Relaxed structures from a DFT study of NO adsorbed on Al-terminated Al3Ti(110)

They can include metastable forms and reference structures, such as a clean host or a free molecule. Learned potentials proposed many of the starting structures, and made any amorphous part.

A slab (Al66NOTi18), relaxed in rev-vdW-DF2 with the first 48 atoms held:
86
Lattice="10.842 0 0 -2.7105 12.9145 0 0 0 22.5" pbc="T T F"
Al 1.355 2.152 6
Al 4.066 2.152 6
Al 6.776 2.152 6
Al 9.487 2.152 6
Al -1.355 6.457 6
Al 1.355 6.457 6
Al 4.066 6.457 6
Al 6.776 6.457 6
Al -1.355 10.762 6
Al 1.355 10.762 6
Al 4.066 10.762 6
Al 6.776 10.762 6
Al 0 0 7.355
Ti 2.711 0 7.355
Al 5.421 0 7.355
Ti 8.132 0 7.355
Ti 0 4.305 7.355
Al 2.71 4.305 7.355
Ti 5.421 4.305 7.355
Al 8.132 4.305 7.355
Al 0 8.61 7.355
Ti 2.711 8.61 7.355
Al 5.421 8.61 7.355
Ti 8.131 8.61 7.355
Al 1.355 2.152 8.71
Al 4.066 2.152 8.71
Al 6.776 2.152 8.71
Al 9.487 2.152 8.71
Al -1.355 6.457 8.71
Al 1.355 6.457 8.71
Al 4.066 6.457 8.71
Al 6.776 6.457 8.71
Al -1.355 10.762 8.71
Al 1.355 10.762 8.71
Al 4.066 10.762 8.71
Al 6.776 10.762 8.71
Ti 0 0 10.066
Al 2.711 0 10.066
Ti 5.421 0 10.066
Al 8.132 0 10.066
Al 0 4.305 10.066
Ti 2.71 4.305 10.066
Al 5.421 4.305 10.066
Ti 8.132 4.305 10.066
Ti 0 8.61 10.066
Al 2.711 8.61 10.066
Ti 5.421 8.61 10.066
Al 8.131 8.61 10.066
Al 1.351 2.147 11.406
Al 4.069 2.148 11.407
Al 6.771 2.146 11.434
Al 9.494 2.144 11.434
Al -1.354 6.454 11.405
Al 1.354 6.459 11.402
Al 4.065 6.462 11.404
Al 6.776 6.455 11.409
Al -1.36 10.768 11.411
Al 1.359 10.767 11.411
Al 4.057 10.77 11.408
Al 6.785 10.771 11.408
Ti 0.009 4.312 12.764
Ti 5.411 4.31 12.767
Ti 2.703 8.593 12.778
Ti 8.137 8.581 12.789
Ti 0.001 12.894 12.753
Al 8.132 4.32 12.891
Al 5.418 8.553 12.949
Al -2.679 12.9 12.9
Al 2.679 12.898 12.899
Al 2.71 4.311 12.953
Al 0.001 8.589 12.978
Ti 8.132 0.057 13.146
Al 1.415 2.12 14.058
Al 4.008 2.119 14.058
Al -1.345 6.439 14.066
Al 1.354 6.444 14.059
Al 4.057 6.44 14.063
Al 6.773 6.436 14.072
Al -1.353 10.749 14.063
Al 1.351 10.749 14.064
Al 4.037 10.651 14.058
Al 6.805 10.651 14.057
Al 6.575 2.345 14.163
Al 9.69 2.35 14.163
N 8.134 1.508 14.747
O 8.137 0.11 15.076

A slab (Al66NOTi18), relaxed in rev-vdW-DF2 with the first 48 atoms held:
86
Lattice="10.842 0 0 -2.7105 12.9145 0 0 0 22.5" pbc="T T F"
Al 1.355 2.152 6
Al 4.066 2.152 6
Al 6.776 2.152 6
Al 9.487 2.152 6
Al -1.355 6.457 6
Al 1.355 6.457 6
Al 4.066 6.457 6
Al 6.776 6.457 6
Al -1.355 10.762 6
Al 1.355 10.762 6
Al 4.066 10.762 6
Al 6.776 10.762 6
Al 0 0 7.355
Ti 2.711 0 7.355
Al 5.421 0 7.355
Ti 8.132 0 7.355
Ti 0 4.305 7.355
Al 2.71 4.305 7.355
Ti 5.421 4.305 7.355
Al 8.132 4.305 7.355
Al 0 8.61 7.355
Ti 2.711 8.61 7.355
Al 5.421 8.61 7.355
Ti 8.131 8.61 7.355
Al 1.355 2.152 8.71
Al 4.066 2.152 8.71
Al 6.776 2.152 8.71
Al 9.487 2.152 8.71
Al -1.355 6.457 8.71
Al 1.355 6.457 8.71
Al 4.066 6.457 8.71
Al 6.776 6.457 8.71
Al -1.355 10.762 8.71
Al 1.355 10.762 8.71
Al 4.066 10.762 8.71
Al 6.776 10.762 8.71
Ti 0 0 10.066
Al 2.711 0 10.066
Ti 5.421 0 10.066
Al 8.132 0 10.066
Al 0 4.305 10.066
Ti 2.71 4.305 10.066
Al 5.421 4.305 10.066
Ti 8.132 4.305 10.066
Ti 0 8.61 10.066
Al 2.711 8.61 10.066
Ti 5.421 8.61 10.066
Al 8.131 8.61 10.066
Al 4.073 2.143 11.398
Al 1.361 2.154 11.407
Al 6.792 2.18 11.414
Al 9.498 2.158 11.432
Al 6.779 6.449 11.399
Al -1.345 6.459 11.401
Al 1.362 6.464 11.404
Al 4.065 6.451 11.407
Al 1.326 10.742 11.385
Al 6.769 10.748 11.405
Al -1.377 10.768 11.409
Al 4.061 10.766 11.444
Ti 0.025 4.33 12.759
Ti 5.429 4.272 12.802
Ti 2.725 8.638 12.799
Ti 8.174 8.559 12.757
Ti -0.066 12.91 12.773
Al 2.521 12.883 12.774
Al 2.715 4.349 12.945
Al 8.168 4.348 12.912
Al 5.47 8.568 12.945
Ti 5.383 12.909 12.878
Al 0.023 8.594 12.96
Al 8.106 12.91 13.013
Al 4.005 2.213 14.048
Al 6.877 10.623 14.045
Al 1.329 10.752 14.044
N 6.5 0.473 14.09
Al 1.329 2.161 14.056
Al 9.528 2.271 14.102
Al -1.322 6.442 14.061
Al 6.797 6.436 14.061
Al 1.382 6.468 14.065
Al 4.091 6.47 14.071
Al -1.338 10.733 14.056
Al 6.838 2.341 14.241
Al 4.117 10.561 14.233
O 4.582 12.319 14.712

A slab (Al66NOTi18), relaxed in rev-vdW-DF2 with the first 48 atoms held:
86
Lattice="10.842 0 0 -2.7105 12.9145 0 0 0 22.5" pbc="T T F"
Al 1.355 2.152 6
Al 4.066 2.152 6
Al 6.776 2.152 6
Al 9.487 2.152 6
Al -1.355 6.457 6
Al 1.355 6.457 6
Al 4.066 6.457 6
Al 6.776 6.457 6
Al -1.355 10.762 6
Al 1.355 10.762 6
Al 4.066 10.762 6
Al 6.776 10.762 6
Al 0 0 7.355
Ti 2.711 0 7.355
Al 5.421 0 7.355
Ti 8.132 0 7.355
Ti 0 4.305 7.355
Al 2.71 4.305 7.355
Ti 5.421 4.305 7.355
Al 8.132 4.305 7.355
Al 0 8.61 7.355
Ti 2.711 8.61 7.355
Al 5.421 8.61 7.355
Ti 8.131 8.61 7.355
Al 1.355 2.152 8.71
Al 4.066 2.152 8.71
Al 6.776 2.152 8.71
Al 9.487 2.152 8.71
Al -1.355 6.457 8.71
Al 1.355 6.457 8.71
Al 4.066 6.457 8.71
Al 6.776 6.457 8.71
Al -1.355 10.762 8.71
Al 1.355 10.762 8.71
Al 4.066 10.762 8.71
Al 6.776 10.762 8.71
Ti 0 0 10.066
Al 2.711 0 10.066
Ti 5.421 0 10.066
Al 8.132 0 10.066
Al 0 4.305 10.066
Ti 2.71 4.305 10.066
Al 5.421 4.305 10.066
Ti 8.132 4.305 10.066
Ti 0 8.61 10.066
Al 2.711 8.61 10.066
Ti 5.421 8.61 10.066
Al 8.131 8.61 10.066
Al 4.056 2.136 11.414
Al 6.785 2.136 11.415
Al 1.356 2.156 11.41
Al 9.486 2.156 11.411
Al -1.356 6.458 11.417
Al 1.355 6.457 11.417
Al 4.057 6.482 11.393
Al 6.783 6.482 11.393
Al -1.358 10.765 11.401
Al 1.352 10.761 11.405
Al 4.071 10.76 11.408
Al 6.777 10.762 11.403
Ti 2.706 0.011 12.765
Ti 8.134 0.015 12.767
Ti -0.002 4.328 12.775
Ti 2.708 8.646 12.8
Ti 8.134 8.63 12.783
Al 2.709 12.869 12.836
Al 2.668 4.387 12.888
Al 8.173 4.389 12.884
Al -0.001 0.025 12.962
Ti 5.42 4.233 12.976
Al -0.002 8.648 12.979
Al 5.422 8.664 12.968
Al 1.324 2.21 14.062
Al 9.511 2.209 14.061
Al -1.346 6.504 14.08
Al 1.346 6.503 14.08
Al 4.044 6.54 14.054
Al 6.794 6.54 14.053
Al -1.359 10.791 14.053
Al 1.342 10.801 14.07
Al 4.073 10.802 14.074
Al 6.782 10.794 14.055
Al 3.942 1.879 14.225
Al 6.892 1.88 14.228
N 5.419 3.248 14.514
O 5.413 2.123 15.455

A slab (Al66NOTi18), relaxed in rev-vdW-DF2 with the first 48 atoms held:
86
Lattice="10.842 0 0 -2.7105 12.9145 0 0 0 22.5" pbc="T T F"
Al 1.355 2.152 6
Al 4.066 2.152 6
Al 6.776 2.152 6
Al 9.487 2.152 6
Al -1.355 6.457 6
Al 1.355 6.457 6
Al 4.066 6.457 6
Al 6.776 6.457 6
Al -1.355 10.762 6
Al 1.355 10.762 6
Al 4.066 10.762 6
Al 6.776 10.762 6
Al 0 0 7.355
Ti 2.711 0 7.355
Al 5.421 0 7.355
Ti 8.132 0 7.355
Ti 0 4.305 7.355
Al 2.71 4.305 7.355
Ti 5.421 4.305 7.355
Al 8.132 4.305 7.355
Al 0 8.61 7.355
Ti 2.711 8.61 7.355
Al 5.421 8.61 7.355
Ti 8.131 8.61 7.355
Al 1.355 2.152 8.71
Al 4.066 2.152 8.71
Al 6.776 2.152 8.71
Al 9.487 2.152 8.71
Al -1.355 6.457 8.71
Al 1.355 6.457 8.71
Al 4.066 6.457 8.71
Al 6.776 6.457 8.71
Al -1.355 10.762 8.71
Al 1.355 10.762 8.71
Al 4.066 10.762 8.71
Al 6.776 10.762 8.71
Ti 0 0 10.066
Al 2.711 0 10.066
Ti 5.421 0 10.066
Al 8.132 0 10.066
Al 0 4.305 10.066
Ti 2.71 4.305 10.066
Al 5.421 4.305 10.066
Ti 8.132 4.305 10.066
Ti 0 8.61 10.066
Al 2.711 8.61 10.066
Ti 5.421 8.61 10.066
Al 8.131 8.61 10.066
Al 6.778 2.149 11.413
Al 1.36 2.16 11.406
Al 4.069 2.156 11.411
Al 9.491 2.155 11.406
Al 1.35 6.448 11.395
Al -1.352 6.463 11.409
Al 4.068 6.457 11.404
Al 6.771 6.466 11.415
Al -1.36 10.768 11.398
Al 1.343 10.752 11.413
Al 4.083 10.771 11.424
Al 6.775 10.759 11.389
Ti 2.714 0.007 12.781
Ti 0.007 4.304 12.783
Ti 5.429 4.304 12.795
Ti 8.14 8.598 12.76
Ti 5.435 12.905 12.773
Al 5.436 0.014 12.928
Al -0.029 8.591 12.872
Al 5.454 8.604 12.939
Al 0.015 0.017 12.955
Al 2.718 4.302 12.969
Al 8.141 4.289 12.975
Ti 2.714 8.688 12.965
Al -1.392 10.729 14.049
Al 6.859 10.744 14.029
Al 6.795 2.14 14.074
Al 9.494 2.142 14.061
Al 1.359 2.155 14.063
Al 4.073 2.163 14.068
Al -1.347 6.441 14.065
Al 1.344 6.429 14.055
Al 6.793 6.439 14.073
Al 4.088 6.454 14.065
Al 1.188 10.916 14.115
Al 4.274 10.97 14.27
N 2.632 9.791 14.567
O 3.447 10.241 15.682

A slab (Al66NOTi18), relaxed in rev-vdW-DF2 with the first 48 atoms held:
86
Lattice="10.842 0 0 -2.7105 12.9145 0 0 0 22.5" pbc="T T F"
Al 1.355 2.152 6
Al 4.066 2.152 6
Al 6.776 2.152 6
Al 9.487 2.152 6
Al -1.355 6.457 6
Al 1.355 6.457 6
Al 4.066 6.457 6
Al 6.776 6.457 6
Al -1.355 10.762 6
Al 1.355 10.762 6
Al 4.066 10.762 6
Al 6.776 10.762 6
Al 0 0 7.355
Ti 2.711 0 7.355
Al 5.421 0 7.355
Ti 8.132 0 7.355
Ti 0 4.305 7.355
Al 2.71 4.305 7.355
Ti 5.421 4.305 7.355
Al 8.132 4.305 7.355
Al 0 8.61 7.355
Ti 2.711 8.61 7.355
Al 5.421 8.61 7.355
Ti 8.131 8.61 7.355
Al 1.355 2.152 8.71
Al 4.066 2.152 8.71
Al 6.776 2.152 8.71
Al 9.487 2.152 8.71
Al -1.355 6.457 8.71
Al 1.355 6.457 8.71
Al 4.066 6.457 8.71
Al 6.776 6.457 8.71
Al -1.355 10.762 8.71
Al 1.355 10.762 8.71
Al 4.066 10.762 8.71
Al 6.776 10.762 8.71
Ti 0 0 10.066
Al 2.711 0 10.066
Ti 5.421 0 10.066
Al 8.132 0 10.066
Al 0 4.305 10.066
Ti 2.71 4.305 10.066
Al 5.421 4.305 10.066
Ti 8.132 4.305 10.066
Ti 0 8.61 10.066
Al 2.711 8.61 10.066
Ti 5.421 8.61 10.066
Al 8.131 8.61 10.066
Al 1.369 2.163 11.394
Al 4.069 2.155 11.409
Al 6.771 2.16 11.405
Al 9.474 2.174 11.429
Al 1.357 6.448 11.415
Al -1.344 6.465 11.41
Al 4.067 6.453 11.41
Al 6.787 6.462 11.412
Al 6.773 10.747 11.435
Al -1.346 10.756 11.39
Al 1.357 10.757 11.408
Al 4.06 10.758 11.398
Al 0.158 0.022 12.741
Ti 0.007 4.261 12.814
Ti 5.417 4.326 12.776
Ti 2.707 8.597 12.77
Ti 8.137 8.649 12.809
Ti 0.059 12.912 12.768
Ti 5.452 12.908 12.794
Al 5.445 0.002 12.986
Al 2.716 4.323 12.966
Al 8.124 4.328 12.96
Al 0.006 8.587 12.97
Al 5.404 8.564 12.95
Al 4.052 10.718 14.043
N 9.637 0.137 14.12
Al 1.422 2.158 14.057
Al 4.095 2.158 14.055
Al 6.764 2.234 14.063
Al 1.349 6.449 14.073
Al 9.486 6.443 14.072
Al 4.055 6.454 14.072
Al 6.782 6.471 14.078
Al -1.308 10.77 14.056
Al 1.38 10.757 14.057
Al 9.49 2.128 14.198
Al 6.746 10.638 14.268
O 7.298 12.126 15.189
